Relaxed point defects in CaPt3 (Pm-3m)

Each is one defect in a periodic cell, named by the atoms that it adds and removes. Nearby atoms may have rearranged, and its site needn't be the most stable one. Unless it was free, the lattice is the bulk crystal's, which may come from another functional.

One Ca vacancy (Ca11Pt36), relaxed in r2SCAN:
47
Lattice="4.0676 8.1352 4.0676 4.0676 4.0676 -8.1352 -8.1352 4.0676 4.0676" pbc="T T T"
Pt 2.128 4.068 -6.195
Pt 4.067 5.999 -6.203
Pt 2.034 2.034 -4.068
Ca 0.001 4.068 -4.068
Pt 2.043 6.105 -4.087
Ca 0.01 8.13 -4.068
Ca 4.099 8.135 -4.099
Pt 6.203 10.272 -4.067
Pt -2.129 8.127 -2.129
Pt -2.034 4.068 -2.034
Pt 2.031 4.056 -2.032
Pt -0.012 6.101 -2.034
Pt 4.068 6.101 -2.034
Pt 2.043 8.135 -2.043
Pt -0.015 10.161 -2.034
Pt 4.087 10.166 -2.043
Pt 2.032 12.214 -2.031
Pt 0.002 1.941 -1.932
Pt -1.932 1.941 0.002
Ca -4.068 4.068 0.001
Ca 0.003 4.081 0.003
Pt -2.034 6.101 -0.012
Pt 2.034 6.11 0.015
Ca -4.068 8.13 0.01
Ca 0 8.135 0
Ca 4.068 8.14 -0.01
Pt -2.034 10.161 -0.015
Pt 2.034 10.17 0.012
Ca -0.003 12.189 -0.003
Pt 1.932 14.329 -0.002
Pt -0.002 14.329 1.932
Pt -4.068 2.034 2.034
Pt -2.032 4.056 2.031
Pt 2.034 4.068 2.034
Pt -4.087 6.105 2.043
Pt 0.015 6.11 2.034
Pt -2.043 8.135 2.043
Pt 0.012 10.17 2.034
Pt -2.031 12.214 2.032
Pt -6.195 4.068 2.128
Pt 2.129 8.143 2.129
Pt -6.203 5.999 4.067
Pt -2.034 6.101 4.068
Ca -4.099 8.135 4.099
Ca -0.01 8.14 4.068
Pt -2.043 10.166 4.087
Pt -4.067 10.272 6.203

One Pt vacancy (Ca12Pt35), relaxed in r2SCAN:
47
Lattice="4.0676 8.1352 4.0676 4.0676 4.0676 -8.1352 -8.1352 4.0676 4.0676" pbc="T T T"
Ca 4.06 4.232 -7.964
Ca 4.075 7.971 -4.238
Pt 2.025 2.093 -4.104
Pt 1.92 6.083 -4.105
Ca 0 8.135 -4.068
Pt 6.101 10.169 -4.068
Pt -2.058 6.166 -4.012
Pt 4.064 6.099 -2.063
Pt 2.07 8.073 -2.078
Pt 4.025 10.085 -2.094
Pt 0.004 2.037 -2.005
Pt 2.034 4.068 -2.034
Pt -4.083 6.146 -2.035
Pt -1.922 8.165 -2.006
Pt 0.081 10.166 -2.028
Pt -1.894 12.184 -2.024
Pt 2.034 12.203 -2.034
Pt 5.962 12.222 -2.043
Pt -2.002 4.057 -1.949
Pt 0.012 6.014 -1.947
Ca -4.082 8.282 -0.152
Pt 2.043 6.042 0.037
Pt -2.034 6.101 0
Ca 0.078 8.093 0.03
Ca 4.068 8.135 0
Pt -1.906 10.161 -0.045
Pt 2.031 10.152 0.018
Ca 0.059 12.238 0.043
Ca 4.003 12.18 0.013
Ca 0.015 3.921 0.152
Pt -4.079 6.189 1.947
Pt -2.065 8.146 1.949
Pt -2.146 4.038 2.006
Pt 0.016 6.057 2.035
Pt 0 10.169 2.034
Pt -2.09 12.195 1.967
Pt -6.138 4.13 2.078
Pt 2.09 8.143 2.101
Pt -2.01 6.037 4.012
Ca -0.059 8.1 4.024
Ca -0.078 12.245 4.037
Pt -5.987 6.12 4.105
Ca -4.003 8.158 4.055
Pt -2.031 10.186 4.05
Pt 1.906 10.177 4.112
Pt -0.081 10.172 6.095
Pt -4.025 10.254 6.161
